Relaxed crystal structures

LaMn3 (Pm), relaxed in r2SCAN:
{"group": "Pm", "cell": {"a": 5.526, "b": 4.291, "c": 7.228, "beta": 98.71}, "sites": [["La", "1a", 0, 0, 0], ["La", "1b", 0.4473, 0.5, 0.8267], ["Mn", "1a", 0.1059, 0, 0.4736], ["Mn", "1a", 0.5247, 0, 0.1902], ["Mn", "1a", 0.631, 0, 0.5368], ["Mn", "1b", 0.2902, 0.5, 0.3493], ["Mn", "1b", 0.7629, 0.5, 0.2948], ["Mn", "1b", 0.9181, 0.5, 0.6276]]}

KMn3 (P63/mmc), relaxed in r2SCAN:
{"group": "P6_3/mmc", "cell": {"a": 7.949, "c": 4.196}, "sites": [["Mn", "6h", 0.8849, 0.7698, 0.25], ["K", "2c", "1/3", "2/3", 0.25]]}

BaMn3 (P63/mmc), relaxed in r2SCAN:
{"group": "P6_3/mmc", "cell": {"a": 7.663, "c": 4.335}, "sites": [["Mn", "6h", 0.8827, 0.7654, 0.25], ["Ba", "2c", "1/3", "2/3", 0.25]]}

Mn3Te (P-1), relaxed in r2SCAN:
{"group": "P-1", "cell": {"a": 4.616, "b": 5.354, "c": 6.669, "alpha": 67.09, "beta": 89.47, "gamma": 86.59}, "sites": [["Mn", "2i", 0.1674, 0.0791, 0.2168], ["Mn", "2i", 0.1862, 0.6263, 0.1164], ["Mn", "2i", 0.3297, 0.1335, 0.8197], ["Te", "2i", 0.2986, 0.694, 0.6449]]}
